Relaxed surfaces of Ti2AuN (Cmcm)

Miller indices refer to the conventional cell with roughly a = 3.0 Å, b = 16.5 Å, c = 4.3 Å. A slab's termination, or an adsorbate's site, needn't be the most stable one. Unless it was free, the lattice is the bulk crystal's, which may come from another functional.

A (010) slab (4 Au, 4 N and 8 Ti atoms), relaxed in RPBE:
16
Lattice="3.0327 0 0 0 4.3298 0 0 0 29.816" pbc="T T F"
Au 0 1.082 7.322
Ti 1.516 3.247 8.48
N 0 3.247 9.867
Ti 0 1.082 10.096
Ti 1.516 3.247 11.295
N 1.516 1.082 11.53
Ti 0 1.082 12.958
Au 1.516 3.247 14.066
Au 1.516 1.082 15.75
Ti 0 3.247 16.858
N 1.516 3.247 18.286
Ti 1.516 1.082 18.521
Ti 0 3.247 19.72
N 0 1.082 19.949
Ti 1.516 1.082 21.336
Au 0 3.247 22.494

A (010) slab with H added as an adsorbate (16 Au, 1 H, 16 N and 32 Ti atoms), relaxed in RPBE with the first 32 atoms held:
65
Lattice="6.0653 4.3298 0 -6.0653 4.3298 0 0 0 29.816" pbc="T T F"
Au 0 1.082 6.072
Au -3.033 5.412 6.072
Au 0 5.412 6.072
Au 3.033 5.412 6.072
Ti -4.549 3.247 7.23
Ti -1.516 3.247 7.23
Ti 1.516 3.247 7.23
Ti 4.549 3.247 7.23
N -3.033 3.247 8.617
N 0 3.247 8.617
N 3.033 3.247 8.617
N 0 7.577 8.617
Ti 0 1.082 8.846
Ti -3.033 5.412 8.846
Ti 0 5.412 8.846
Ti 3.033 5.412 8.846
Ti -4.549 3.247 10.045
Ti -1.516 3.247 10.045
Ti 1.516 3.247 10.045
Ti 4.549 3.247 10.045
N -1.516 1.082 10.28
N 1.516 1.082 10.28
N -1.516 5.412 10.28
N 1.516 5.412 10.28
Ti 0 1.082 11.708
Ti -3.033 5.412 11.708
Ti 0 5.412 11.708
Ti 3.033 5.412 11.708
Au -4.549 3.247 12.816
Au -1.516 3.247 12.816
Au 1.516 3.247 12.816
Au 4.549 3.247 12.816
Au -1.514 1.083 14.501
Au 1.514 1.083 14.501
Au -1.519 5.413 14.499
Au 1.519 5.413 14.499
Ti -3.033 3.25 15.601
Ti 3.033 3.25 15.601
Ti 0 3.25 15.598
Ti 0 7.577 15.598
N -4.546 3.25 17.033
N -1.52 3.25 17.032
N 1.52 3.25 17.032
N 4.546 3.25 17.033
Ti -1.517 1.084 17.275
Ti 1.517 1.084 17.275
Ti -1.52 5.415 17.269
Ti 1.52 5.415 17.269
Ti -3.032 3.25 18.472
Ti 3.032 3.25 18.472
Ti 0 3.259 18.454
Ti 0 7.572 18.457
N 0 1.085 18.698
N -3.032 5.416 18.695
N 0 5.415 18.686
N 3.032 5.416 18.695
Ti -1.495 1.088 20.091
Ti 1.495 1.088 20.091
Ti -1.522 5.411 20.088
Ti 1.522 5.411 20.088
Au -3.038 3.261 21.238
Au 3.038 3.261 21.238
Au 0 3.36 21.238
Au 0 7.452 21.239
H 0 1.108 21.432

A (010) slab with H added as an adsorbate (16 Au, 1 H, 16 N and 32 Ti atoms), relaxed in RPBE with the first 32 atoms held:
65
Lattice="6.0653 4.3298 0 -6.0653 4.3298 0 0 0 29.816" pbc="T T F"
Au 0 1.082 6.072
Au -3.033 5.412 6.072
Au 0 5.412 6.072
Au 3.033 5.412 6.072
Ti -4.549 3.247 7.23
Ti -1.516 3.247 7.23
Ti 1.516 3.247 7.23
Ti 4.549 3.247 7.23
N -3.033 3.247 8.617
N 0 3.247 8.617
N 3.033 3.247 8.617
N 0 7.577 8.617
Ti 0 1.082 8.846
Ti -3.033 5.412 8.846
Ti 0 5.412 8.846
Ti 3.033 5.412 8.846
Ti -4.549 3.247 10.045
Ti -1.516 3.247 10.045
Ti 1.516 3.247 10.045
Ti 4.549 3.247 10.045
N -1.516 1.082 10.28
N 1.516 1.082 10.28
N -1.516 5.412 10.28
N 1.516 5.412 10.28
Ti 0 1.082 11.708
Ti -3.033 5.412 11.708
Ti 0 5.412 11.708
Ti 3.033 5.412 11.708
Au -4.549 3.247 12.816
Au -1.516 3.247 12.816
Au 1.516 3.247 12.816
Au 4.549 3.247 12.816
Au 1.516 1.084 14.501
Au -1.511 5.414 14.501
Au 1.516 5.414 14.501
Au 4.544 5.414 14.501
Ti -0.001 3.249 15.602
Ti 3.034 3.249 15.602
Ti -3.034 3.255 15.603
Ti 0.001 7.585 15.603
N -4.549 3.258 17.039
N -1.519 3.252 17.032
N 1.516 3.251 17.032
N 4.552 3.252 17.032
Ti -1.51 1.09 17.273
Ti 1.516 1.083 17.278
Ti -1.523 5.42 17.273
Ti 1.516 5.42 17.267
Ti -3.029 3.256 18.465
Ti 0.002 3.256 18.46
Ti 3.031 3.256 18.46
Ti -0.003 7.586 18.465
N 0.007 1.091 18.712
N -3.04 5.421 18.712
N -0.004 5.421 18.688
N 3.036 5.421 18.688
Ti 1.516 1.156 20.116
Ti -1.496 5.382 20.092
Ti 1.516 5.411 20.074
Ti 4.529 5.382 20.092
Au -3.042 3.172 21.237
Au 0.009 7.501 21.237
Au -0.027 3.297 21.259
Au 3.06 3.297 21.259
H 1.516 2.144 21.861
